Relaxed structures from a DFT study of these cases:
- MoO2Cl2 adsorbed on a full inhibitor layer of (diethylamino)trimethylsilane (bound by SiMe3(NEt2) + H* → SiC3H9* + C4H11N; 2.8 per nm²) on amorphous SiO2 with 4.1 OH per nm²
- the reaction O-H* + MoO2Cl2 → O-MoO2Cl* + HCl at a full inhibitor layer of (diethylamino)trimethylsilane (bound by SiMe3(NEt2) + H* → SiC3H9* + C4H11N; 2.8 per nm²) on amorphous SiO2 with 4.1 OH per nm²
- the reaction O-[C3H9Si]* + MoO2Cl2 → O-MoOCl2(O[C3H9Si])* at a full inhibitor layer of (diethylamino)trimethylsilane (bound by SiMe3(NEt2) + H* → SiC3H9* + C4H11N; 2.8 per nm²) on amorphous SiO2 with 4.1 OH per nm²
- MoO2Cl2 adsorbed on a full inhibitor layer of (diethylamino)trimethylsilane (bound by SiMe3(NEt2) + H* → SiC3H9* + C4H11N; 2.8 per nm²), less one molecule per cell, on amorphous SiO2 with 4.1 OH per nm²
- the reaction O-H* + MoO2Cl2 → O-MoO2Cl* + HCl at a full inhibitor layer of (diethylamino)trimethylsilane (bound by SiMe3(NEt2) + H* → SiC3H9* + C4H11N; 2.8 per nm²), less one molecule per cell, on amorphous SiO2 with 4.1 OH per nm²
- the reaction O-[C3H9Si]* + MoO2Cl2 → O-MoO2Cl* + [C3H9Si]Cl at a full inhibitor layer of (diethylamino)trimethylsilane (bound by SiMe3(NEt2) + H* → SiC3H9* + C4H11N; 2.8 per nm²), less one molecule per cell, on amorphous SiO2 with 4.1 OH per nm²

They can include metastable forms and reference structures, such as a clean host or a free molecule. Learned potentials proposed many of the starting structures, and made any amorphous part.

A slab (C6ClH27MoO62Si31), relaxed in r2SCAN+rVV10 with the first 34 atoms held:
128
Lattice="12.0481 0 0 -0.1842 12.0409 0 0 0 27.5" pbc="T T F"
H 6.495 8.504 6
H 1.397 2.37 6.221
H 5.891 4.253 6.189
H 11.44 11.547 6.235
O 0.269 11.591 6.618
O 0.771 2.226 6.933
O 8.161 3.645 7.092
H 10.633 4.226 7.212
Si 6.606 3.958 7.436
Si 6.571 8.685 7.449
Si 0.771 0.764 7.654
O 7.192 10.182 7.743
H 2.94 4.14 7.884
Si 9.444 3.98 8.027
O 5.941 2.668 8.148
O 7.549 7.546 8.092
O 5.076 8.57 8.086
O 2.237 0.405 8.21
O 6.488 5.182 8.481
O 9.145 0.083 8.704
O 11.695 0.874 8.784
O 9.067 5.368 8.81
O 3.884 10.753 8.875
O 9.703 2.679 8.951
Si 7.654 6.183 8.968
Si 7.948 10.878 9
Si 3.326 0.06 9.347
Si 10.2 1.178 9.301
Si 4.285 9.267 9.312
O 8.806 9.659 9.647
O 2.968 8.441 9.835
O 6.863 11.426 10.101
O 5.329 9.28 10.562
O 2.308 11.819 10.685
Si 2.996 4.293 9.328
O 3.003 5.889 9.457
O 4.476 1.163 9.666
Si 5.357 2.524 9.668
O 4.366 3.746 9.986
O 1.786 3.581 10.142
O 7.313 6.452 10.517
Si 2.853 7.018 10.572
O 6.513 2.675 10.82
O 10.298 1.071 10.908
Si 9.25 9.501 11.197
O 1.41 6.787 11.273
O 10.738 10.017 11.457
O 11.727 3.217 11.559
O 4.15 7.021 11.564
Si 1.296 3.292 11.665
O 9.036 7.991 11.701
Si 7.107 11.445 11.725
O 9.033 3.15 11.805
Si 10.444 2.321 11.942
Si 7.685 7.125 11.922
Si 4.965 8.399 11.911
Si 7.579 2.455 12.022
Si 2.015 0.282 12.139
O 7.813 0.87 12.105
O 8.269 10.41 12.088
O 1.984 1.915 12.215
O 0.33 11.82 12.367
O 6.427 8.006 12.478
O 1.688 4.56 12.622
Si 1.156 6.101 12.728
Si 11.446 10.586 12.797
O 5.942 11.096 12.801
O 3.953 9.222 12.859
O 8.028 6.04 13.057
O 11.682 6.126 13.299
O 0.251 9.322 13.319
O 2.75 11.591 13.259
O 10.702 1.792 13.433
O 7.138 2.832 13.566
O 1.931 7.14 13.721
O 10.404 11.209 13.885
Si 3.33 10.237 13.958
Si 1.121 8.42 14.352
Si 5.929 11.206 14.447
Si 10.285 0.655 14.511
Si 8.201 6.349 14.646
H 7.327 4.348 14.671
O 6.125 0.737 14.81
O 8.708 0.924 14.783
Si 7.343 1.775 14.83
Si 11.323 6.382 14.894
H 7.29 8.435 14.861
O 2.246 9.453 14.88
O 9.736 6.616 15.03
O 4.504 10.663 14.96
H 2.028 1.224 15.141
O 7.249 7.52 15.174
O 7.09 10.377 15.2
O 7.688 4.957 15.34
O 0.055 7.749 15.37
H 1.35 2.783 15.638
O 11.854 5.145 15.767
O 11.051 0.839 15.887
C 1.679 1.805 15.999
O 7.222 2.626 16.197
H 11.199 4.58 16.211
H 9.838 9.95 16.332
H 0.79 10.62 16.499
H 2.541 1.966 16.652
H 9.136 8.388 16.759
Si 0.31 0.935 16.91
O 9.799 3.837 16.915
Si 7.439 10.218 16.864
C 9.124 9.451 16.992
H 5.927 8.266 17.13
H 8.541 0.43 17.386
Mo 8.164 3.777 17.356
C 0.592 11.238 17.376
H 6.778 0.433 17.572
C 6.077 9.218 17.636
H 5.135 9.772 17.612
C 7.497 11.877 17.7
H 11.843 10.76 17.95
H 9.487 9.57 18.017
H 1.497 11.227 17.989
H 11.741 2.943 18.239
Cl 7.5 5.798 18.179
C 11.842 1.874 18.427
H 6.315 9.013 18.683
H 10.885 1.512 18.81
O 8.141 2.878 18.773
H 7.609 11.698 18.774
H 0.538 1.742 19.217
